Relaxed point defects in Be8S5Se3 (P3m1)

Each is one defect in a periodic cell, named by the atoms that it adds and removes. Nearby atoms may have rearranged, and its site needn't be the most stable one. Unless it was free, the lattice is the bulk crystal's, which may come from another functional.

One S vacancy (Be56S34Se21, charge +2), relaxed in r2SCAN:
111
Lattice="-7.0279 -6.0863 0 -8.7848 3.0432 0 -1.757 3.0432 -23.1565" pbc="T T T"
Be -15.809 1.016 -21.175
S -12.298 -1.017 -21.054
S -8.805 -1.002 -21.051
S -14.031 2.039 -21.054
S -10.541 2.029 -21.061
S -7.023 2.028 -21.052
S -3.515 2.03 -21.054
S -8.784 5.044 -21.053
Be -10.554 -2.034 -20.399
Be -12.282 1.006 -20.405
Be -8.779 1.035 -20.404
Be -5.269 1.03 -20.401
Be -10.557 4.056 -20.406
Be -7.01 4.054 -20.399
S -10.572 -2.017 -18.245
S -12.288 1.001 -18.25
S -8.78 1.033 -18.247
S -5.251 1.025 -18.246
S -7.021 4.034 -18.243
S -10.56 4.067 -18.25
Be -12.337 -1.026 -17.487
Be -10.544 2.032 -17.524
Be -7 1.995 -17.486
Be -3.504 2.066 -17.488
Be -9.239 -0.752 -17.376
Be -13.598 2.284 -17.374
Be -8.787 4.551 -17.374
S -15.811 -1.038 -15.427
S -12.302 -1.017 -15.408
S -8.802 -1.005 -15.43
S -5.248 -1.005 -15.427
S -10.539 2.028 -15.424
S -7.02 2.022 -15.408
S -3.509 2.033 -15.409
Be -14.035 -2.037 -14.676
Be -10.556 -2.034 -14.676
Be -7.024 -2.025 -14.746
Be -12.279 1.004 -14.678
Be -8.778 1.038 -14.679
Be -5.265 1.038 -14.674
Be -10.559 4.053 -14.677
S -7.027 -2.026 -12.657
S -14.053 -2.028 -12.604
S -10.542 -2.028 -12.604
S -12.295 1.015 -12.606
S -8.784 1.019 -12.607
S -5.27 1.018 -12.604
S -1.758 1.015 -12.606
Be -15.812 -1.017 -11.907
Be -12.298 -1.017 -11.891
Be -8.784 -1.016 -11.907
Be -5.27 -1.017 -11.906
Be -10.541 2.026 -11.891
Be -7.028 2.026 -11.891
Be -3.513 2.026 -11.89
S -7.025 -4.056 -9.813
S -12.296 -1.017 -9.802
S -8.779 -1.018 -9.812
S -5.271 -1.018 -9.813
S -10.539 2.027 -9.802
S -7.026 2.028 -9.802
S -3.512 2.026 -9.801
Be -14.053 -2.025 -9.123
Be -10.537 -2.026 -9.123
Be -7.024 -2.027 -9.125
Be -12.297 1.016 -9.123
Be -8.781 1.015 -9.122
Be -5.269 1.015 -9.122
Be -1.752 1.018 -9.123
Se -14.058 -2.026 -6.888
Se -10.543 -2.025 -6.89
Se -7.029 -2.028 -6.892
Se -12.3 1.017 -6.89
Se -8.785 1.016 -6.889
Se -5.272 1.017 -6.89
Se -1.757 1.018 -6.89
Be -10.544 -4.061 -6.105
Be -7.03 -4.061 -6.101
Be -12.303 -1.018 -6.102
Be -8.787 -1.018 -6.104
Be -5.275 -1.018 -6.105
Be -10.545 2.025 -6.105
Be -7.03 2.026 -6.102
Se -10.54 -4.061 -3.867
Se -7.026 -4.06 -3.854
Se -12.296 -1.017 -3.855
Se -8.783 -1.017 -3.867
Se -5.269 -1.017 -3.867
Se -10.54 2.026 -3.866
Se -7.026 2.027 -3.854
Be -8.785 -5.071 -3.09
Be -14.052 -2.025 -3.107
Be -10.534 -2.029 -3.09
Be -7.024 -2.02 -3.089
Be -3.511 -2.021 -3.09
Be -8.786 1.015 -3.09
Be -5.263 1.015 -3.09
Se -8.794 -5.071 -0.835
Se -14.058 -2.025 -0.765
Se -10.536 -2.032 -0.837
Se -7.027 -2.015 -0.834
Se -3.515 -2.017 -0.835
Se -8.797 1.014 -0.835
Se -5.267 1.013 -0.835
Be -12.257 -0.993 -0.051
Be -7.033 1.975 -0.051
Be -10.548 -4.061 -0.04
Be -7.076 -4.034 -0.049
Be -8.789 -1.017 -0.043
Be -5.272 -1.018 -0.039
Be -1.761 -1.014 -0.04

One S vacancy (Be56S34Se21, charge -2), loosely relaxed in r2SCAN:
111
Lattice="-7.0279 -6.0863 0 -8.7848 3.0432 0 -1.757 3.0432 -23.1565" pbc="T T T"
S -12.301 -1.024 -21.038
S -8.786 -1.024 -21.041
S -14.059 2.021 -21.04
S -10.544 2.019 -21.04
S -7.031 2.02 -21.041
S -3.517 2.02 -21.042
S -8.785 5.064 -21.043
Be -10.542 -2.036 -20.339
Be -7.029 -2.036 -20.339
Be -12.301 1.008 -20.338
Be -8.786 1.005 -20.339
Be -5.274 1.008 -20.339
Be -10.542 4.05 -20.341
Be -7.03 4.05 -20.338
S -10.544 -2.053 -18.229
S -7.035 -2.052 -18.227
S -12.305 0.992 -18.226
S -8.791 0.987 -18.227
S -5.28 0.989 -18.227
S -10.545 4.03 -18.229
S -7.035 4.032 -18.226
Be -15.821 -1.042 -17.508
Be -12.305 -1.045 -17.516
Be -8.79 -1.046 -17.5
Be -5.283 -1.049 -17.505
Be -10.544 1.992 -17.504
Be -7.041 1.993 -17.506
Be -3.52 1.994 -17.517
S -15.82 -1.052 -15.415
S -12.3 -1.057 -15.426
S -8.792 -1.059 -15.403
S -5.29 -1.066 -15.41
S -10.537 1.973 -15.409
S -7.045 1.977 -15.411
S -3.517 1.978 -15.428
Be -14.056 -2.071 -14.708
Be -10.541 -2.075 -14.694
Be -12.305 0.979 -14.696
Be -5.279 0.973 -14.706
Be -10.541 4.005 -14.7
Be -7.058 -2.068 -14.638
Be -8.788 0.95 -14.613
S -14.046 -2.087 -12.64
S -10.56 -2.113 -12.617
S -12.306 0.973 -12.619
S -5.286 0.953 -12.634
S -10.537 3.982 -12.629
S -7.069 -2.098 -12.546
S -8.781 0.9 -12.521
Be -15.793 -1.105 -11.87
Be -12.297 -1.065 -11.928
Be -5.301 -1.069 -11.881
Be -10.511 1.95 -11.878
Be -3.52 1.937 -11.926
Be -7.04 1.972 -11.891
Be -8.854 -1.345 -11.481
S -12.167 -1.017 -9.855
S -3.448 1.954 -9.85
S -15.745 -1.134 -9.848
S -5.35 -1.01 -9.827
S -10.48 1.929 -9.794
S -6.917 2.09 -9.814
Be -10.192 -2.033 -9.527
Be -7.84 -1.099 -9.295
Be -13.979 -2.005 -9.215
Be -1.65 0.933 -9.231
Be -12.306 1.025 -9.211
Be -5.241 0.985 -9.2
Be -8.516 0.916 -9.071
Se -10.48 -1.951 -7.019
Se -7.1 -1.921 -7.031
Se -14.035 -1.958 -6.919
Se -12.311 1.079 -6.918
Se -5.262 1.079 -6.913
Se -1.745 1.059 -6.929
Se -8.784 1.111 -6.82
Be -10.519 -3.974 -6.196
Be -7.032 -3.952 -6.22
Be -12.252 -0.974 -6.201
Be -5.332 -0.977 -6.2
Be -8.782 -0.95 -6.11
Be -10.553 2.097 -6.111
Be -7.021 2.102 -6.117
Se -10.538 -4.014 -3.887
Se -7.019 -4.014 -3.899
Se -12.284 -0.983 -3.893
Se -5.28 -0.987 -3.889
Se -8.788 -0.978 -3.845
Se -10.55 2.071 -3.842
Se -7.02 2.069 -3.848
Be -8.776 -5.016 -3.095
Be -14.047 -1.977 -3.095
Be -10.542 -1.991 -3.076
Be -7.025 -1.993 -3.084
Be -3.522 -1.995 -3.091
Be -5.258 1.047 -3.094
Be -8.783 1.057 -3.073
Se -8.787 -5.049 -0.824
Se -14.058 -2.006 -0.822
Se -10.547 -2.014 -0.813
Se -7.031 -2.013 -0.817
Se -3.519 -2.011 -0.821
Se -8.787 1.033 -0.81
Se -5.268 1.029 -0.823
Be -10.546 -4.051 -0.001
Be -7.032 -4.049 -0.004
Be -12.305 -1.004 -0.003
Be -8.79 -1.008 -0.003
Be -5.276 -1.007 -0.004
Be -1.764 -1.002 -0.007
Be -7.027 2.039 -0.009

One S vacancy (Be56S34Se21, charge -1, atomic moments summing to 0.5 μB), loosely relaxed in r2SCAN:
111
Lattice="-7.0279 -6.0863 0 -8.7848 3.0432 0 -1.757 3.0432 -23.1565" pbc="T T T"
S -12.299 -1.023 -21.046
S -8.785 -1.023 -21.049
S -14.056 2.022 -21.047
S -10.542 2.021 -21.048
S -7.029 2.021 -21.049
S -3.515 2.021 -21.049
S -8.783 5.065 -21.05
Be -10.54 -2.035 -20.348
Be -7.027 -2.034 -20.348
Be -12.297 1.009 -20.347
Be -8.784 1.007 -20.349
Be -5.271 1.01 -20.347
Be -10.54 4.052 -20.348
Be -7.027 4.051 -20.347
S -10.54 -2.049 -18.231
S -7.03 -2.049 -18.231
S -12.299 0.995 -18.228
S -8.786 0.992 -18.231
S -5.274 0.994 -18.229
S -10.541 4.035 -18.229
S -7.029 4.036 -18.229
Be -15.815 -1.039 -17.521
Be -12.298 -1.042 -17.524
Be -8.786 -1.041 -17.52
Be -5.276 -1.043 -17.521
Be -10.539 1.997 -17.517
Be -7.035 1.998 -17.519
Be -3.515 2.002 -17.526
S -12.291 -1.051 -15.418
S -8.783 -1.052 -15.411
S -5.277 -1.054 -15.413
S -15.811 -1.046 -15.414
S -10.53 1.981 -15.406
S -7.037 1.985 -15.41
S -3.508 1.993 -15.421
Be -14.05 -2.063 -14.716
Be -10.527 -2.06 -14.696
Be -7.041 -2.058 -14.674
Be -12.298 0.985 -14.708
Be -8.78 0.953 -14.653
Be -5.268 0.984 -14.719
Be -10.534 4.015 -14.71
S -14.046 -2.074 -12.627
S -10.526 -2.073 -12.59
S -7.052 -2.073 -12.566
S -12.305 0.982 -12.611
S -5.268 0.982 -12.628
S -10.529 3.993 -12.62
S -8.776 0.909 -12.529
Be -15.799 -1.082 -11.878
Be -12.293 -1.056 -11.926
Be -5.294 -1.044 -11.907
Be -10.524 1.961 -11.889
Be -7.027 1.986 -11.908
Be -3.501 1.972 -11.927
Be -8.796 -1.17 -11.631
S -7 -4.108 -9.833
S -12.218 -1.029 -9.835
S -5.361 -0.981 -9.826
S -10.502 1.923 -9.793
S -3.45 1.989 -9.835
S -6.963 2.055 -9.815
Be -10.35 -2.03 -9.322
Be -7.549 -1.301 -9.257
Be -14.042 -2.014 -9.185
Be -12.33 1.007 -9.174
Be -5.238 1.023 -9.176
Be -1.665 0.952 -9.197
Be -8.601 0.899 -9.106
Se -10.507 -1.974 -6.987
Se -7.096 -1.938 -7.005
Se -14.053 -1.981 -6.915
Se -1.752 1.038 -6.921
Se -12.322 1.055 -6.912
Se -8.79 1.06 -6.865
Se -5.268 1.067 -6.909
Be -10.528 -4.007 -6.16
Be -7.041 -3.984 -6.188
Be -12.281 -0.99 -6.162
Be -5.324 -0.982 -6.165
Be -8.793 -0.976 -6.087
Be -10.556 2.064 -6.114
Be -7.032 2.075 -6.113
Se -10.541 -4.029 -3.888
Se -7.028 -4.021 -3.9
Se -12.288 -0.992 -3.888
Se -5.28 -0.993 -3.89
Se -10.548 2.057 -3.862
Se -7.028 2.057 -3.86
Se -8.791 -0.99 -3.849
Be -8.78 -5.032 -3.088
Be -14.054 -1.988 -3.092
Be -10.544 -2.004 -3.07
Be -7.026 -2 -3.075
Be -3.52 -2.001 -3.085
Be -8.786 1.047 -3.068
Be -5.266 1.04 -3.085
Se -8.786 -5.053 -0.831
Se -14.058 -2.011 -0.835
Se -10.548 -2.016 -0.822
Se -7.031 -2.017 -0.824
Se -3.518 -2.016 -0.829
Se -8.787 1.03 -0.819
Se -5.271 1.027 -0.829
Be -10.546 -4.053 -0.007
Be -7.031 -4.053 -0.008
Be -12.306 -1.008 -0.007
Be -8.79 -1.01 -0.007
Be -5.275 -1.01 -0.009
Be -1.763 -1.006 -0.011
Be -7.029 2.038 -0.011

One Se vacancy (Be56S35Se20, charge +2), relaxed in r2SCAN:
111
Lattice="-7.0279 -6.0863 0 -8.7848 3.0432 0 -1.757 3.0432 -23.1565" pbc="T T T"
Be -12.303 -1.018 -23.125
Be -8.789 -1.018 -23.138
Be -14.058 2.025 -23.125
Be -10.546 2.027 -23.136
Be -7.03 2.026 -23.137
Be -3.517 2.025 -23.126
Be -8.79 5.069 -23.125
S -8.784 -1.015 -21.051
S -7.028 2.025 -21.051
S -12.298 -1.018 -21.042
S -14.054 2.026 -21.043
S -10.539 2.026 -21.05
S -3.513 2.026 -21.043
S -8.785 5.07 -21.043
Be -10.539 -2.026 -20.354
Be -7.027 -2.025 -20.356
Be -12.296 1.017 -20.354
Be -8.783 1.016 -20.357
Be -5.27 1.016 -20.354
Be -10.539 4.059 -20.353
Be -7.028 4.059 -20.354
S -10.541 -2.027 -18.245
S -7.029 -2.027 -18.245
S -12.3 1.016 -18.244
S -8.786 1.014 -18.246
S -5.273 1.015 -18.245
S -10.542 4.058 -18.244
S -7.029 4.059 -18.245
Be -15.815 -1.016 -17.569
Be -12.3 -1.018 -17.571
Be -8.785 -1.018 -17.569
Be -5.274 -1.018 -17.57
Be -10.543 2.025 -17.571
Be -7.031 2.026 -17.571
Be -3.516 2.026 -17.571
S -15.812 -1.014 -15.434
S -12.297 -1.017 -15.445
S -8.781 -1.017 -15.434
S -5.271 -1.018 -15.434
S -10.54 2.026 -15.445
S -7.028 2.028 -15.445
S -3.514 2.026 -15.445
Be -14.049 -2.029 -14.783
Be -10.543 -2.03 -14.784
Be -7.026 -2.027 -14.801
Be -12.291 1.013 -14.783
Be -8.782 1.022 -14.782
Be -5.27 1.021 -14.784
Be -10.545 4.057 -14.783
S -14.051 -2.033 -12.641
S -10.551 -2.028 -12.642
S -7.029 -2.026 -12.576
S -12.291 1.011 -12.642
S -8.786 1.026 -12.64
S -5.27 1.024 -12.642
S -1.767 1.012 -12.641
Be -15.816 -1.072 -11.994
Be -12.303 -1.018 -11.978
Be -8.835 -0.988 -11.992
Be -5.223 -0.99 -11.995
Be -10.544 2.027 -11.976
Be -7.028 2.026 -11.978
Be -3.517 2.03 -11.978
Be -7.025 -2.027 -9.948
S -7.027 -4.085 -9.831
S -12.293 -1.017 -9.822
S -8.806 -1.002 -9.828
S -5.246 -1.004 -9.832
S -10.542 2.029 -9.82
S -7.028 2.034 -9.819
S -3.519 2.025 -9.821
Be -14.038 -2.022 -9.18
Be -10.546 -2.04 -9.181
Be -12.288 1.006 -9.184
Be -8.778 1.03 -9.183
Be -5.28 1.024 -9.184
Be -1.769 1.017 -9.186
Se -14.048 -1.991 -6.895
Se -10.524 -2.049 -6.899
Se -12.323 0.997 -6.903
Se -8.762 1.003 -6.899
Se -5.311 0.995 -6.9
Se -1.761 1.061 -6.903
Be -10.546 2.035 -6.068
Be -10.559 -4.063 -6.027
Be -12.293 -1.023 -6.023
Be -7.029 2.032 -6.021
Be -7.027 -4.472 -5.888
Be -9.151 -0.813 -5.889
Be -4.906 -0.809 -5.892
Se -10.543 -4.061 -3.831
Se -7.027 -4.069 -3.812
Se -12.299 -1.017 -3.827
Se -8.79 -1.014 -3.814
Se -5.257 -1.013 -3.817
Se -10.543 2.03 -3.848
Se -7.026 2.027 -3.827
Be -8.803 -5.077 -2.987
Be -14.036 -2.033 -2.984
Be -10.555 -2.036 -2.986
Be -7.021 -2.025 -3.022
Be -3.492 -2.037 -2.987
Be -8.783 1.041 -2.991
Be -5.269 1.036 -2.984
Se -8.79 -5.071 -0.797
Se -14.054 -2.026 -0.795
Se -10.544 -2.028 -0.797
Se -7.03 -2.025 -0.825
Se -3.511 -2.028 -0.797
Se -8.787 1.02 -0.801
Se -5.275 1.021 -0.795

One Se vacancy (Be56S35Se20, charge -2), loosely relaxed in r2SCAN:
111
Lattice="-7.0279 -6.0863 0 -8.7848 3.0432 0 -1.757 3.0432 -23.1565" pbc="T T T"
Be -10.576 2.009 -23.111
S -8.785 -1.017 -21.051
S -12.294 -1.024 -21.023
S -14.065 2.036 -21.023
S -10.538 2.03 -20.986
S -7.028 2.033 -21.049
S -3.517 2.027 -21.047
S -8.778 5.075 -21.046
Be -10.54 -2.029 -20.376
Be -7.03 -2.022 -20.376
Be -12.303 1.016 -20.375
Be -8.78 1.016 -20.373
Be -5.275 1.022 -20.376
Be -10.538 4.065 -20.373
Be -7.023 4.059 -20.376
S -10.545 -2.032 -18.228
S -7.036 -2.033 -18.229
S -12.308 1.009 -18.222
S -8.785 1.008 -18.225
S -5.276 1.015 -18.228
S -10.548 4.06 -18.225
S -7.036 4.053 -18.228
Be -5.279 -1.022 -17.551
Be -10.548 2.019 -17.553
Be -15.821 -1.021 -17.549
Be -12.307 -1.023 -17.549
Be -8.79 -1.023 -17.546
Be -7.034 2.021 -17.548
Be -3.521 2.024 -17.547
S -15.821 -1.026 -15.422
S -12.308 -1.026 -15.421
S -8.793 -1.026 -15.419
S -5.28 -1.025 -15.423
S -10.549 2.017 -15.424
S -7.036 2.018 -15.421
S -3.522 2.016 -15.42
Be -14.065 -2.037 -14.726
Be -10.551 -2.037 -14.725
Be -7.035 -2.037 -14.725
Be -12.307 1.009 -14.729
Be -8.792 1.008 -14.725
Be -5.281 1.006 -14.727
Be -10.548 4.048 -14.727
S -14.075 -2.044 -12.618
S -10.559 -2.043 -12.619
S -7.04 -2.044 -12.617
S -12.313 1.007 -12.619
S -8.799 1.003 -12.616
S -5.291 1 -12.619
S -1.768 0.997 -12.619
Be -15.83 -1.034 -11.9
Be -12.326 -1.027 -11.914
Be -8.799 -1.032 -11.908
Be -5.288 -1.031 -11.901
Be -10.555 2.008 -11.898
Be -7.046 2.011 -11.897
Be -3.529 1.998 -11.918
S -7.048 -4.08 -9.804
S -12.338 -1.026 -9.828
S -8.805 -1.038 -9.824
S -5.292 -1.034 -9.806
S -10.555 2.001 -9.8
S -7.049 2.007 -9.798
S -3.529 1.984 -9.833
Be -10.586 -2.064 -9.167
Be -14.078 -2.045 -9.087
Be -7.052 -2.045 -9.088
Be -12.319 1.003 -9.094
Be -8.802 0.983 -9.068
Be -5.286 1 -9.098
Be -1.766 0.99 -9.09
Se -10.606 -2.075 -7.015
Se -14.087 -2.047 -6.868
Se -7.085 -2.029 -6.886
Se -8.807 0.937 -6.858
Se -12.332 1.009 -6.88
Se -5.285 1.005 -6.886
Se -1.757 0.985 -6.876
Be -10.538 -4.06 -6.079
Be -12.297 -1.041 -6.086
Be -5.325 -1.024 -6.066
Be -7.065 1.987 -6.058
Be -7.042 -4.042 -6.045
Be -8.92 -1.149 -5.975
Be -10.54 1.979 -6.045
Be -9.618 -1.495 -3.962
Se -10.375 -3.885 -3.889
Se -12.076 -1.024 -3.896
Se -6.982 -3.875 -3.837
Se -5.343 -0.924 -3.847
Se -10.461 1.932 -3.826
Se -7.051 1.995 -3.837
Be -8.692 -5.075 -3.121
Be -13.967 -1.983 -3.093
Be -3.543 -2.034 -3.12
Be -7.443 -1.587 -3.125
Be -5.159 1.16 -3.114
Be -8.676 0.503 -3.021
Se -8.778 -5.063 -0.836
Se -14.04 -2.009 -0.829
Se -10.53 -2.008 -0.775
Se -7.055 -1.992 -0.808
Se -3.528 -2.024 -0.834
Se -8.779 1 -0.777
Se -5.242 1.047 -0.833
Be -7.027 -4.034 -0.055
Be -5.289 -1.005 -0.052
Be -10.528 -4.001 -0.019
Be -12.257 -1.031 -0.015
Be -1.757 -1.015 -0.048
Be -7.025 2.031 -0.044

One Se vacancy (Be56S35Se20, charge -1, atomic moments summing to 0.5 μB), relaxed in r2SCAN:
111
Lattice="-7.0279 -6.0863 0 -8.7848 3.0432 0 -1.757 3.0432 -23.1565" pbc="T T T"
Be -10.57 2.015 -23.119
S -12.289 -1.014 -21.052
S -8.778 -1.01 -21.069
S -14.051 2.031 -21.052
S -7.025 2.033 -21.066
S -3.508 2.028 -21.067
S -8.78 5.073 -21.067
S -10.536 2.03 -21.013
Be -10.537 -2.024 -20.385
Be -7.022 -2.022 -20.386
Be -12.297 1.017 -20.372
Be -8.777 1.02 -20.375
Be -5.267 1.019 -20.385
Be -10.536 4.065 -20.375
Be -7.019 4.064 -20.385
S -10.544 -2.03 -18.245
S -7.032 -2.03 -18.246
S -12.305 1.012 -18.234
S -8.785 1.011 -18.239
S -5.274 1.016 -18.245
S -10.545 4.061 -18.238
S -7.033 4.056 -18.245
Be -15.818 -1.019 -17.555
Be -12.306 -1.022 -17.555
Be -8.789 -1.022 -17.556
Be -5.278 -1.02 -17.556
Be -10.547 2.022 -17.555
Be -7.032 2.023 -17.555
Be -3.52 2.024 -17.555
S -15.82 -1.024 -15.427
S -12.308 -1.025 -15.426
S -8.793 -1.025 -15.428
S -5.28 -1.023 -15.427
S -10.549 2.019 -15.426
S -7.036 2.019 -15.427
S -3.522 2.018 -15.426
Be -14.064 -2.036 -14.731
Be -10.55 -2.035 -14.733
Be -7.035 -2.035 -14.732
Be -12.307 1.009 -14.732
Be -8.792 1.008 -14.732
Be -5.281 1.008 -14.731
Be -10.548 4.051 -14.732
S -14.074 -2.04 -12.611
S -10.557 -2.04 -12.616
S -7.042 -2.04 -12.613
S -12.314 1.008 -12.612
S -8.799 1.004 -12.613
S -5.29 1.003 -12.612
S -1.768 1.002 -12.613
Be -15.829 -1.027 -11.905
Be -12.32 -1.027 -11.916
Be -8.8 -1.029 -11.914
Be -5.29 -1.03 -11.906
Be -10.555 2.011 -11.904
Be -7.047 2.013 -11.903
Be -3.529 2.008 -11.918
S -7.045 -4.068 -9.792
S -12.328 -1.026 -9.811
S -8.803 -1.032 -9.807
S -5.296 -1.031 -9.793
S -10.554 2.006 -9.791
S -7.052 2.011 -9.788
S -3.527 1.999 -9.814
Be -14.076 -2.04 -9.096
Be -10.568 -2.048 -9.149
Be -7.058 -2.034 -9.082
Be -12.32 1.007 -9.103
Be -8.803 0.984 -9.076
Be -5.286 1.005 -9.107
Be -1.764 0.997 -9.102
Se -10.59 -2.057 -6.954
Se -14.084 -2.042 -6.862
Se -12.334 1.015 -6.876
Se -5.282 1.01 -6.881
Se -1.755 0.991 -6.874
Se -7.089 -2.018 -6.841
Se -8.811 0.952 -6.831
Be -10.538 -4.071 -6.087
Be -7.041 -4.05 -6.05
Be -12.312 -1.028 -6.086
Be -5.314 -1.014 -6.057
Be -10.556 1.996 -6.051
Be -7.054 1.998 -6.061
Be -8.907 -1.102 -5.953
Se -10.39 -3.916 -3.888
Se -12.111 -1.029 -3.888
Se -6.979 -3.915 -3.835
Se -5.334 -0.936 -3.837
Se -10.484 1.945 -3.832
Se -7.055 1.986 -3.843
Be -9.834 -1.637 -3.708
Be -8.693 -5.085 -3.09
Be -13.98 -2.009 -3.064
Be -3.543 -2.033 -3.093
Be -7.346 -1.738 -3.087
Be -8.73 0.59 -3.074
Be -5.182 1.143 -3.091
Se -8.767 -5.069 -0.839
Se -14.033 -2.013 -0.83
Se -10.507 -2.002 -0.834
Se -7.051 -1.988 -0.827
Se -3.521 -2.022 -0.839
Se -8.772 0.989 -0.822
Se -5.237 1.047 -0.841
Be -7.02 -4.038 -0.052
Be -1.747 -1.023 -0.05
Be -10.517 -4.001 -0.033
Be -12.245 -1.029 -0.031
Be -5.276 -1 -0.048
Be -7.022 2.026 -0.048

One interstitial S atom (Be56S36Se21, charge -2), loosely relaxed in r2SCAN:
113
Lattice="-7.0279 -6.0863 0 -8.7848 3.0432 0 -1.757 3.0432 -23.1565" pbc="T T T"
Be -12.295 -1.017 -23.141
Be -8.787 -1.016 -23.141
Be -14.054 2.022 -23.14
Be -10.542 2.023 -23.141
Be -7.031 2.024 -23.138
Be -3.512 2.028 -23.14
Be -8.785 5.068 -23.141
S -12.295 -1.018 -21.03
S -8.783 -1.018 -21.03
S -14.053 2.023 -21.029
S -10.54 2.026 -21.03
S -7.027 2.025 -21.027
S -3.511 2.027 -21.029
S -8.783 5.069 -21.03
Be -10.537 -2.027 -20.329
Be -7.027 -2.028 -20.33
Be -12.295 1.015 -20.332
Be -8.785 1.015 -20.331
Be -5.266 1.015 -20.333
Be -10.539 4.061 -20.33
Be -7.025 4.062 -20.332
S -10.54 -2.03 -18.225
S -7.033 -2.03 -18.226
S -12.301 1.015 -18.23
S -8.792 1.014 -18.229
S -5.27 1.012 -18.23
S -10.543 4.062 -18.226
S -7.028 4.063 -18.23
Be -15.816 -1.018 -17.503
Be -12.295 -1.018 -17.516
Be -8.788 -1.019 -17.503
Be -5.277 -1.026 -17.516
Be -10.55 2.031 -17.516
Be -7.031 2.025 -17.533
Be -3.516 2.025 -17.504
S -7.03 2.027 -15.457
S -15.81 -1.02 -15.414
S -12.283 -1.014 -15.431
S -8.785 -1.012 -15.414
S -5.279 -1.035 -15.43
S -10.557 2.04 -15.431
S -3.521 2.025 -15.415
Be -14.028 -2.034 -14.723
Be -10.533 -2.029 -14.67
Be -7.035 -2.034 -14.666
Be -12.3 1.016 -14.701
Be -8.794 1.045 -14.725
Be -5.292 0.996 -14.726
Be -10.544 4.07 -14.668
S -13.984 -2.047 -12.664
S -5.33 0.958 -12.667
S -8.816 1.09 -12.667
S -10.518 -2.042 -12.595
S -7.06 -2.044 -12.589
S -12.305 1.015 -12.62
S -1.764 1.05 -12.591
Be -5.319 -1.076 -11.906
Be -12.237 -1.029 -11.902
Be -7.037 2.022 -11.923
Be -10.574 2.093 -11.908
Be -15.718 -1.063 -11.82
Be -8.813 -0.906 -11.82
Be -3.616 1.959 -11.834
S -15.233 -1.33 -9.856
S -8.85 -0.362 -9.861
S -4.067 1.712 -9.863
S -5.38 -1.248 -9.808
S -12.047 -0.997 -9.808
S -7.044 2.014 -9.815
S -10.693 2.252 -9.817
S -8.761 -3.043 -9.701
Be -6.908 -2.525 -9.166
Be -13.612 -2.16 -9.169
Be -10.173 -1.724 -9.173
Be -5.588 0.714 -9.162
Be -12.297 1.017 -9.179
Be -2.232 1.194 -9.164
Be -8.913 1.459 -9.166
Se -7.002 -2.061 -6.886
Se -13.977 -2.05 -6.864
Se -10.513 -2.003 -6.885
Se -12.294 1.016 -6.876
Se -5.319 0.966 -6.861
Se -1.788 1.021 -6.883
Se -8.801 1.088 -6.865
Be -7.014 -4.09 -6.155
Be -8.76 -0.999 -6.16
Be -10.566 -4.056 -6.148
Be -5.276 -1.052 -6.083
Be -12.258 -1.013 -6.085
Be -7.026 2.024 -6.069
Be -10.564 2.051 -6.084
Se -7.019 -4.072 -3.851
Se -8.769 -1.013 -3.854
Se -10.545 -4.057 -3.848
Se -12.285 -1.013 -3.818
Se -5.261 -1.026 -3.817
Se -10.542 2.026 -3.817
Se -7.021 2.025 -3.808
Be -8.781 -5.063 -3.061
Be -10.523 -2.024 -3.061
Be -7.023 -2.035 -3.062
Be -14.048 -2.022 -3.046
Be -3.504 -2.027 -3.031
Be -8.778 1.013 -3.047
Be -5.259 1.015 -3.045
Se -8.783 -5.067 -0.8
Se -14.055 -2.024 -0.791
Se -10.538 -2.026 -0.799
Se -7.027 -2.027 -0.8
Se -3.512 -2.026 -0.783
Se -8.784 1.015 -0.793
Se -5.266 1.017 -0.79
